Relaxed crystal structures

Hf4IrTl (P4/mmm), relaxed in r2SCAN:
{"group": "P4/mmm", "cell": {"a": 3.274, "c": 11.533}, "sites": [["Hf", "2g", 0, 0, 0.3174], ["Hf", "2h", 0.5, 0.5, 0.1418], ["Ir", "1a", 0, 0, 0], ["Tl", "1d", 0.5, 0.5, 0.5]]}

Hf4OS (P63/mmc), relaxed in r2SCAN:
{"group": "P6_3/mmc", "cell": {"a": 3.297, "c": 22.019}, "sites": [["Hf", "4f", "1/3", "2/3", 0.06], ["Hf", "4f", "2/3", "1/3", 0.1693], ["S", "2b", 0, 0, 0.25], ["O", "2a", 0, 0, 0]]}

Hf4CS (P63/mmc), relaxed in r2SCAN:
{"group": "P6_3/mmc", "cell": {"a": 3.309, "c": 22.43}, "sites": [["Hf", "4f", "1/3", "2/3", 0.0577], ["Hf", "4f", "2/3", "1/3", 0.1714], ["S", "2b", 0, 0, 0.25], ["C", "2a", 0, 0, 0]]}

Hf4NS (P63/mmc), relaxed in r2SCAN:
{"group": "P6_3/mmc", "cell": {"a": 3.285, "c": 22.227}, "sites": [["Hf", "4f", "1/3", "2/3", 0.0582], ["Hf", "4f", "2/3", "1/3", 0.1702], ["S", "2b", 0, 0, 0.25], ["N", "2a", 0, 0, 0]]}

Hf4CS (R3m), relaxed in r2SCAN:
{"group": "R3m", "cell": {"a": 3.319, "c": 33.36}, "sites": [["Hf", "3a", 0, 0, 0], ["Hf", "3a", 0, 0, 0.741], ["Hf", "3a", 0, 0, 0.1528], ["Hf", "3a", 0, 0, 0.8914], ["C", "3a", 0, 0, 0.3684], ["S", "3a", 0, 0, 0.6114]]}

Hf4NS (P-6m2), relaxed in r2SCAN:
{"group": "P-6m2", "cell": {"a": 3.281, "c": 22.267}, "sites": [["Hf", "2g", 0, 0, 0.0809], ["Hf", "2h", "1/3", "2/3", 0.1914], ["Hf", "2g", 0, 0, 0.3097], ["Hf", "2h", "1/3", "2/3", 0.4188], ["N", "2i", "2/3", "1/3", 0.1363], ["S", "1c", "1/3", "2/3", 0], ["S", "1f", "2/3", "1/3", 0.5]]}

Hf4CS (P-6m2), relaxed in r2SCAN:
{"group": "P-6m2", "cell": {"a": 3.319, "c": 22.235}, "sites": [["Hf", "2g", 0, 0, 0.0823], ["Hf", "2h", "1/3", "2/3", 0.1937], ["Hf", "2g", 0, 0, 0.3113], ["Hf", "2h", "1/3", "2/3", 0.4193], ["C", "2i", "2/3", "1/3", 0.135], ["S", "1c", "1/3", "2/3", 0], ["S", "1f", "2/3", "1/3", 0.5]]}

Hf4CP (R3m), relaxed in r2SCAN:
{"group": "R3m", "cell": {"a": 3.346, "c": 33.329}, "sites": [["Hf", "3a", 0, 0, 0], ["Hf", "3a", 0, 0, 0.7426], ["Hf", "3a", 0, 0, 0.1545], ["Hf", "3a", 0, 0, 0.8946], ["C", "3a", 0, 0, 0.3707], ["P", "3a", 0, 0, 0.6128]]}

Hf4CS (R3m), relaxed in r2SCAN:
{"group": "R3m", "cell": {"a": 3.321, "c": 99.334}, "sites": [["Hf", "3a", 0, 0, 0], ["Hf", "3a", 0, 0, 0.6912], ["Hf", "3a", 0, 0, 0.7278], ["Hf", "3a", 0, 0, 0.0856], ["Hf", "3a", 0, 0, 0.1223], ["Hf", "3a", 0, 0, 0.814], ["Hf", "3a", 0, 0, 0.1734], ["Hf", "3a", 0, 0, 0.8647], ["Hf", "3a", 0, 0, 0.2229], ["Hf", "3a", 0, 0, 0.9141], ["Hf", "3a", 0, 0, 0.2726], ["Hf", "3a", 0, 0, 0.9636], ["C", "3a", 0, 0, 0.3455], ["C", "3a", 0, 0, 0.4067], ["C", "3a", 0, 0, 0.4675], ["S", "3a", 0, 0, 0.0428], ["S", "3a", 0, 0, 0.7707], ["S", "3a", 0, 0, 0.6481]]}

Hf4CS (Pnma), relaxed in r2SCAN:
{"group": "Pnma", "cell": {"a": 22.518, "b": 3.317, "c": 5.729}, "sites": [["Hf", "4c", 0.0553, 0.25, 0.5737], ["Hf", "4c", 0.9411, 0.25, 0.9073], ["Hf", "4c", 0.1695, 0.25, 0.9226], ["Hf", "4c", 0.8299, 0.25, 0.5888], ["S", "4c", 0.2512, 0.25, 0.5855], ["C", "4c", 0.1158, 0.25, 0.2538]]}
